Relaxed structures: F-43m ZnSe(100) on Pnma YCuS2(100)

6 cells of ZnSe(100) on 4 of YCuS2(100), with [011] along [010]; the film is strained by +4.0% and −1.5% in the plane and −1.3% along its normal. The learned potential PET-MAD placed the film on the substrate, for up to three pairs of terminations. DFT then relaxed up to 6 Å on each side of the interface, with the rest of the substrate held and the rest of the film rigid, and the same atoms of each slab alone.

The interface (24 Cu, 48 S, 42 Se, 24 Y and 42 Zn atoms), relaxed in r2SCAN+rVV10:
180
Lattice="-7.8602 0 0 -3.9301 -12.4583 0 0 0 51.2" pbc="T T F"
S -8.839 -7.745 6.698
S -4.909 -7.745 6.698
S -4.909 -1.516 6.698
S -0.979 -1.516 6.698
Y -6.875 -6.415 7.754
Y -2.944 -6.415 7.754
Y -6.875 -0.186 7.754
Y -2.945 -0.186 7.754
Cu -8.83 -8.601 8.803
Cu -4.9 -8.601 8.803
Cu -4.9 -2.372 8.803
Cu -0.97 -2.372 8.803
S -8.843 -10.948 8.906
S -4.913 -10.948 8.906
S -8.843 -4.719 8.906
S -4.913 -4.719 8.906
Cu -10.807 -10.148 10.03
Cu -6.877 -10.148 10.03
S -6.875 -7.816 10.015
S -2.945 -7.816 10.015
Cu -6.877 -3.919 10.03
Cu -2.947 -3.919 10.03
S -6.875 -1.587 10.015
S -2.945 -1.587 10.015
Y -8.842 -6.251 11.239
Y -4.912 -6.251 11.239
Y -4.912 -0.022 11.239
Y -0.982 -0.022 11.239
S -10.808 -10.967 12.171
S -6.878 -10.967 12.171
S -6.878 -4.738 12.171
S -2.948 -4.738 12.171
S -8.843 -7.852 13.402
S -4.913 -7.852 13.402
S -4.913 -1.623 13.402
S -0.983 -1.623 13.402
Y -10.808 -9.372 14.343
Y -6.878 -9.372 14.343
Y -6.878 -3.143 14.343
Y -2.948 -3.143 14.343
Cu -8.843 -6.995 15.518
Cu -4.913 -6.995 15.518
Cu -4.913 -0.766 15.518
Cu -0.983 -0.766 15.518
S -8.843 -10.888 15.622
S -4.913 -10.888 15.622
S -8.843 -4.659 15.622
S -4.913 -4.659 15.622
S -6.878 -7.799 16.65
S -2.948 -7.799 16.65
S -6.878 -1.57 16.65
S -2.948 -1.57 16.65
Cu -10.808 -11.692 16.754
Cu -6.878 -11.692 16.754
Cu -6.878 -5.463 16.754
Cu -2.948 -5.463 16.754
Y -8.843 -9.316 17.929
Y -4.913 -9.316 17.929
Y -4.913 -3.086 17.929
Y -0.983 -3.086 17.929
S -10.808 -10.835 18.87
S -6.878 -10.835 18.87
S -6.878 -4.606 18.87
S -2.948 -4.606 18.87
S -8.843 -7.721 20.101
S -4.913 -7.721 20.101
S -4.913 -1.491 20.101
S -0.983 -1.491 20.101
Y -10.808 -12.456 21.035
Y -6.878 -6.183 21.031
Y -2.948 -6.173 21.019
Y -2.948 -0.001 21.041
S -8.84 -10.902 22.219
S -4.914 -10.902 22.217
Cu -8.837 -8.542 22.203
Cu -4.919 -8.539 22.203
S -8.843 -4.637 22.263
S -4.913 -4.637 22.263
Cu -4.872 -2.287 22.276
Cu -1.024 -2.287 22.276
Cu -10.808 -10.057 23.124
Cu -6.877 -10.057 23.13
S -6.878 -7.746 23.306
S -2.947 -7.745 23.293
Cu -6.879 -3.763 23.289
Cu -2.948 -3.852 23.399
S -6.877 -1.413 23.501
S -2.947 -1.444 23.501
Y -8.867 -6.246 24.582
Y -4.887 -6.247 24.583
Y -8.857 -12.178 24.674
Y -4.895 -12.178 24.672
S -10.806 -10.483 25.335
S -6.877 -4.761 25.341
S -6.876 -10.57 25.351
S -2.947 -4.836 25.434
Zn -2.945 -8.546 26.668
Zn -6.876 -3.524 27.28
Zn -6.875 -11.736 27.395
Se -8.715 -7.693 27.377
Se -5.036 -7.693 27.377
Se -9.103 -12.059 27.798
Se -4.647 -12.059 27.798
Se -4.652 -3.376 27.819
Se -1.24 -3.377 27.819
Zn -8.851 -9.751 28.889
Zn -4.897 -9.752 28.889
Zn -8.911 -5.595 28.89
Zn -4.838 -5.594 28.889
Zn -4.92 -1.555 29.317
Zn -0.968 -1.556 29.316
Se -6.874 -5.666 30.334
Se -10.804 -9.728 30.383
Se -6.874 -9.747 30.355
Se -2.945 -5.665 30.436
Se -6.875 -1.481 30.698
Se -2.944 -1.421 30.677
Zn -10.803 -11.776 31.821
Zn -6.873 -11.754 31.832
Zn -6.873 -7.664 31.767
Zn -2.943 -7.69 31.799
Zn -6.873 -3.666 31.811
Zn -2.943 -3.601 31.816
Se -8.838 -11.847 33.25
Se -4.908 -11.847 33.25
Se -8.838 -7.694 33.25
Se -4.908 -7.694 33.25
Se -8.838 -3.542 33.25
Se -4.908 -3.542 33.25
Zn -8.839 -9.771 34.595
Zn -4.909 -9.771 34.595
Zn -8.839 -5.618 34.595
Zn -4.909 -5.618 34.595
Zn -4.909 -1.465 34.595
Zn -0.979 -1.465 34.595
Se -10.803 -9.771 36.035
Se -6.873 -9.771 36.035
Se -6.873 -5.618 36.035
Se -2.943 -5.618 36.035
Se -6.873 -1.465 36.035
Se -2.943 -1.465 36.035
Zn -10.804 -11.847 37.38
Zn -6.874 -11.847 37.38
Zn -6.874 -7.695 37.38
Zn -2.944 -7.695 37.38
Zn -6.874 -3.542 37.38
Zn -2.944 -3.542 37.38
Se -8.838 -11.847 38.82
Se -4.908 -11.847 38.82
Se -8.838 -7.694 38.82
Se -4.908 -7.694 38.82
Se -8.838 -3.542 38.82
Se -4.908 -3.542 38.82
Zn -8.839 -9.771 40.164
Zn -4.909 -9.771 40.164
Zn -8.839 -5.618 40.164
Zn -4.909 -5.618 40.164
Zn -4.909 -1.465 40.164
Zn -0.979 -1.465 40.164
Se -10.798 -9.772 41.607
Se -6.881 -9.771 41.608
Se -6.868 -5.619 41.607
Se -2.951 -5.619 41.608
Se -6.881 -1.466 41.608
Se -2.938 -1.466 41.607
Zn -10.806 -11.848 42.968
Zn -6.876 -11.848 42.965
Zn -6.876 -7.695 42.968
Zn -2.946 -7.695 42.965
Zn -6.876 -3.542 42.965
Zn -2.946 -3.542 42.968
Se -8.84 -12.022 44.451
Se -4.912 -11.669 44.451
Zn -8.843 -9.769 44.525
Se -4.91 -7.869 44.451
Se -8.842 -7.517 44.451
Zn -4.913 -5.616 44.525
Se -8.84 -3.716 44.451
Se -4.912 -3.364 44.451
Zn -0.983 -1.463 44.525

The strained slab of F-43m ZnSe(100) alone (42 Se and 42 Zn atoms), relaxed in r2SCAN+rVV10:
84
Lattice="-7.8602 0 0 -3.9301 -12.4583 0 0 0 30.24" pbc="T T F"
Zn -6.874 -11.843 6.585
Zn -2.943 -7.69 6.584
Zn -6.873 -3.537 6.585
Se -9.109 -11.844 6.732
Se -4.638 -11.844 6.732
Se -8.568 -7.691 6.731
Se -5.178 -7.691 6.732
Se -4.638 -3.538 6.732
Se -1.249 -3.538 6.732
Zn -8.838 -9.767 8.131
Zn -4.907 -9.767 8.13
Zn -8.837 -5.615 8.13
Zn -4.907 -5.615 8.131
Zn -4.907 -1.462 8.131
Zn -0.978 -1.462 8.131
Se -10.802 -9.752 9.592
Se -6.872 -9.785 9.592
Se -6.872 -5.599 9.592
Se -2.942 -5.632 9.592
Se -6.872 -1.479 9.592
Se -2.942 -1.446 9.592
Zn -10.8 -11.845 10.917
Zn -6.87 -11.845 10.934
Zn -6.87 -7.692 10.917
Zn -2.939 -7.692 10.934
Zn -6.869 -3.539 10.934
Zn -2.939 -3.539 10.917
Se -8.835 -11.846 12.366
Se -4.904 -11.846 12.366
Se -8.835 -7.694 12.366
Se -4.904 -7.694 12.366
Se -8.835 -3.541 12.366
Se -4.904 -3.541 12.366
Zn -8.835 -9.77 13.711
Zn -4.905 -9.77 13.711
Zn -8.835 -5.617 13.711
Zn -4.905 -5.617 13.711
Zn -4.905 -1.465 13.711
Zn -0.975 -1.465 13.711
Se -10.8 -9.77 15.151
Se -6.87 -9.77 15.151
Se -6.87 -5.617 15.151
Se -2.939 -5.617 15.151
Se -6.87 -1.464 15.151
Se -2.94 -1.464 15.151
Zn -10.801 -11.847 16.496
Zn -6.87 -11.847 16.496
Zn -6.87 -7.694 16.496
Zn -2.94 -7.694 16.496
Zn -6.87 -3.541 16.496
Zn -2.94 -3.541 16.496
Se -8.835 -11.846 17.936
Se -4.904 -11.846 17.936
Se -8.835 -7.694 17.936
Se -4.904 -7.694 17.936
Se -8.835 -3.541 17.936
Se -4.904 -3.541 17.936
Zn -8.835 -9.77 19.28
Zn -4.905 -9.77 19.28
Zn -8.835 -5.617 19.28
Zn -4.905 -5.617 19.28
Zn -4.905 -1.465 19.28
Zn -0.975 -1.465 19.28
Se -10.794 -9.771 20.723
Se -6.877 -9.771 20.724
Se -6.864 -5.618 20.723
Se -2.947 -5.618 20.724
Se -6.877 -1.465 20.724
Se -2.934 -1.465 20.723
Zn -10.802 -11.847 22.084
Zn -6.872 -11.847 22.081
Zn -6.872 -7.694 22.084
Zn -2.942 -7.694 22.081
Zn -6.872 -3.541 22.081
Zn -2.942 -3.542 22.084
Se -8.836 -12.021 23.567
Se -4.908 -11.669 23.567
Zn -8.839 -9.768 23.641
Se -4.906 -7.868 23.567
Se -8.838 -7.516 23.567
Zn -4.909 -5.615 23.641
Se -8.836 -3.716 23.567
Se -4.908 -3.363 23.567
Zn -0.979 -1.462 23.641

The interface (24 Cu, 48 S, 42 Se, 24 Y and 42 Zn atoms), relaxed in r2SCAN+rVV10:
180
Lattice="-7.8602 0 0 -3.9301 -12.4583 0 0 0 53.76" pbc="T T F"
S -8.839 -7.745 7.066
S -4.909 -7.745 7.066
S -4.909 -1.516 7.066
S -0.979 -1.516 7.066
Y -6.875 -6.415 8.122
Y -2.944 -6.415 8.122
Y -6.875 -0.186 8.122
Y -2.945 -0.186 8.122
Cu -8.83 -8.601 9.171
Cu -4.9 -8.601 9.171
Cu -4.9 -2.372 9.171
Cu -0.97 -2.372 9.171
S -8.843 -10.948 9.274
S -4.913 -10.948 9.274
S -8.843 -4.719 9.274
S -4.913 -4.719 9.274
Cu -10.807 -10.148 10.398
Cu -6.877 -10.148 10.398
S -6.875 -7.816 10.383
S -2.945 -7.816 10.383
Cu -6.877 -3.919 10.398
Cu -2.947 -3.919 10.398
S -6.875 -1.587 10.383
S -2.945 -1.587 10.383
Y -8.842 -6.251 11.607
Y -4.912 -6.251 11.607
Y -4.912 -0.022 11.607
Y -0.982 -0.022 11.607
S -10.808 -10.967 12.539
S -6.878 -10.967 12.539
S -6.878 -4.738 12.539
S -2.948 -4.738 12.539
S -8.843 -7.852 13.77
S -4.913 -7.852 13.77
S -4.913 -1.623 13.77
S -0.983 -1.623 13.77
Y -10.808 -9.372 14.711
Y -6.878 -9.372 14.711
Y -6.878 -3.143 14.711
Y -2.948 -3.143 14.711
Cu -8.843 -6.995 15.886
Cu -4.913 -6.995 15.886
Cu -4.913 -0.766 15.886
Cu -0.983 -0.766 15.886
S -8.843 -10.888 15.99
S -4.913 -10.888 15.99
S -8.843 -4.659 15.99
S -4.913 -4.659 15.99
S -6.878 -7.799 17.018
S -2.948 -7.799 17.018
S -6.878 -1.57 17.018
S -2.948 -1.57 17.018
Cu -10.808 -11.692 17.122
Cu -6.878 -11.692 17.122
Cu -6.878 -5.463 17.122
Cu -2.948 -5.463 17.122
Y -8.843 -9.316 18.297
Y -4.913 -9.316 18.297
Y -4.913 -3.086 18.297
Y -0.983 -3.086 18.297
S -10.808 -10.835 19.238
S -6.878 -10.835 19.238
S -6.878 -4.606 19.238
S -2.948 -4.606 19.238
S -8.843 -7.721 20.469
S -4.913 -7.721 20.469
S -4.913 -1.491 20.469
S -0.983 -1.491 20.469
Y -10.807 -12.434 21.421
Y -6.878 -12.448 21.424
Y -6.878 -6.199 21.393
Y -2.947 -6.199 21.408
Cu -8.85 -8.669 22.531
Cu -4.909 -8.668 22.531
Cu -4.9 -2.364 22.595
Cu -0.992 -2.365 22.595
S -8.809 -11.004 22.804
S -4.946 -11.004 22.804
S -8.847 -4.722 22.789
S -4.908 -4.721 22.787
Cu -10.81 -10.022 23.482
S -6.878 -7.873 23.569
S -2.947 -7.717 23.668
Cu -6.878 -3.82 23.715
S -2.946 -1.589 23.705
S -6.875 -1.5 23.71
Cu -6.88 -10.197 23.964
Cu -2.947 -4.016 23.998
Y -8.687 -6.394 25.004
Y -5.066 -6.393 25.001
Y -4.939 -0.124 25.207
Y -0.946 -0.122 25.207
S -10.802 -10.564 25.705
S -6.877 -4.526 25.918
S -2.947 -5.269 26.031
S -6.873 -11.033 26.106
Se -2.936 -2.061 26.91
Se -6.872 -7.596 27.015
Se -6.871 -0.753 27.24
Zn -10.799 -10.719 27.988
Zn -6.87 -9.743 28.055
Zn -6.868 -5.446 28.102
Zn -2.935 -4.3 28.082
Zn -2.927 -1.3 29.021
Zn -6.859 -1.591 29.327
Se -8.916 -9.762 29.477
Se -4.82 -9.762 29.475
Se -8.909 -5.319 29.521
Se -4.825 -5.319 29.52
Se -4.823 -1.325 30.432
Se -1.036 -1.325 30.436
Zn -8.879 -7.553 30.855
Zn -4.846 -7.552 30.854
Zn -8.832 -11.434 31.213
Zn -4.895 -11.432 31.213
Zn -8.842 -3.657 31.255
Zn -4.886 -3.657 31.254
Se -2.932 -7.553 32.435
Se -6.862 -7.548 32.355
Se -10.793 -11.646 32.626
Se -6.863 -11.637 32.622
Se -6.863 -3.447 32.633
Se -2.934 -3.462 32.665
Zn -10.794 -9.628 33.904
Zn -6.864 -9.628 33.904
Zn -6.864 -5.475 33.904
Zn -2.934 -5.475 33.904
Zn -6.864 -1.322 33.904
Zn -2.934 -1.322 33.904
Se -8.828 -9.627 35.344
Se -4.898 -9.627 35.344
Se -8.828 -5.474 35.344
Se -4.898 -5.474 35.344
Se -4.898 -1.322 35.344
Se -0.968 -1.322 35.344
Zn -8.829 -11.704 36.688
Zn -4.899 -11.704 36.688
Zn -8.829 -7.551 36.688
Zn -4.899 -7.551 36.688
Zn -8.829 -3.398 36.688
Zn -4.899 -3.398 36.688
Se -10.793 -11.704 38.128
Se -6.863 -11.704 38.128
Se -6.863 -7.551 38.128
Se -2.933 -7.551 38.128
Se -6.863 -3.398 38.128
Se -2.933 -3.398 38.128
Zn -10.794 -9.628 39.473
Zn -6.864 -9.628 39.473
Zn -6.864 -5.475 39.473
Zn -2.934 -5.475 39.473
Zn -6.864 -1.322 39.473
Zn -2.934 -1.322 39.473
Se -8.828 -9.627 40.913
Se -4.898 -9.627 40.913
Se -8.828 -5.474 40.913
Se -4.898 -5.474 40.913
Se -4.898 -1.322 40.913
Se -0.968 -1.322 40.913
Zn -8.83 -11.684 42.245
Zn -4.898 -11.723 42.249
Zn -8.828 -7.57 42.249
Zn -4.9 -7.532 42.245
Zn -8.83 -3.379 42.245
Zn -4.898 -3.417 42.249
Se -10.79 -11.702 43.707
Se -6.867 -11.698 43.705
Se -6.86 -7.549 43.707
Se -2.937 -7.545 43.705
Se -6.867 -3.392 43.705
Se -2.93 -3.396 43.707
Zn -6.395 -9.621 44.958
Zn -3.405 -9.618 44.952
Zn -7.335 -5.465 44.952
Zn -2.465 -5.468 44.958
Zn -6.395 -1.315 44.958
Zn -3.405 -1.312 44.952
Se -4.898 -9.643 46.691
Se -8.828 -5.49 46.691
Se -4.898 -1.337 46.691

The strained slab of F-43m ZnSe(100) alone (42 Se and 42 Zn atoms), relaxed in r2SCAN+rVV10:
84
Lattice="-7.8602 0 0 -3.9301 -12.4583 0 0 0 33.6" pbc="T T F"
Se -10.803 -11.712 6.822
Se -6.873 -7.558 6.821
Se -2.943 -3.406 6.822
Zn -10.792 -10.181 8.523
Zn -6.867 -9.084 8.526
Zn -6.862 -6.027 8.522
Zn -2.936 -4.931 8.527
Zn -2.932 -1.875 8.523
Zn -6.866 -0.779 8.526
Se -8.832 -9.628 9.861
Se -4.9 -9.629 9.857
Se -8.829 -5.476 9.857
Se -4.903 -5.475 9.86
Se -4.899 -1.323 9.857
Se -0.972 -1.322 9.861
Zn -8.792 -11.705 11.217
Zn -4.931 -11.703 11.22
Zn -8.862 -7.55 11.22
Zn -4.862 -7.552 11.218
Zn -8.792 -3.399 11.218
Zn -4.931 -3.398 11.22
Se -10.792 -11.708 12.636
Se -6.862 -7.555 12.636
Se -2.932 -3.402 12.636
Se -6.863 -11.708 12.675
Se -2.933 -7.555 12.675
Se -6.862 -3.402 12.675
Zn -10.789 -9.632 13.991
Zn -6.859 -9.632 13.991
Zn -6.859 -5.479 13.991
Zn -2.929 -5.479 13.991
Zn -6.859 -1.326 13.991
Zn -2.929 -1.326 13.991
Se -8.823 -9.631 15.432
Se -4.893 -9.631 15.432
Se -8.823 -5.479 15.432
Se -4.893 -5.479 15.432
Se -4.893 -1.326 15.432
Se -0.963 -1.326 15.432
Zn -8.824 -11.708 16.776
Zn -4.894 -11.708 16.776
Zn -8.824 -7.555 16.776
Zn -4.894 -7.555 16.776
Zn -8.824 -3.402 16.776
Zn -4.894 -3.402 16.776
Se -10.788 -11.708 18.216
Se -6.858 -11.708 18.216
Se -6.858 -7.555 18.216
Se -2.928 -7.555 18.216
Se -6.858 -3.402 18.216
Se -2.928 -3.402 18.216
Zn -10.789 -9.632 19.561
Zn -6.859 -9.632 19.561
Zn -6.859 -5.479 19.561
Zn -2.929 -5.479 19.561
Zn -6.859 -1.326 19.561
Zn -2.929 -1.326 19.561
Se -8.823 -9.631 21.001
Se -4.893 -9.631 21.001
Se -8.823 -5.479 21.001
Se -4.893 -5.479 21.001
Se -4.893 -1.326 21.001
Se -0.963 -1.326 21.001
Zn -8.825 -11.688 22.332
Zn -4.893 -11.727 22.337
Zn -8.823 -7.574 22.337
Zn -4.895 -7.536 22.332
Zn -8.825 -3.383 22.332
Zn -4.893 -3.421 22.337
Se -10.785 -11.706 23.795
Se -6.862 -11.702 23.792
Se -6.855 -7.553 23.795
Se -2.932 -7.549 23.792
Se -6.862 -3.396 23.792
Se -2.925 -3.4 23.795
Zn -6.39 -9.625 25.046
Zn -3.4 -9.622 25.04
Zn -7.33 -5.469 25.04
Zn -2.46 -5.472 25.046
Zn -6.39 -1.319 25.046
Zn -3.4 -1.316 25.04
Se -4.893 -9.647 26.779
Se -8.823 -5.494 26.779
Se -4.893 -1.341 26.779
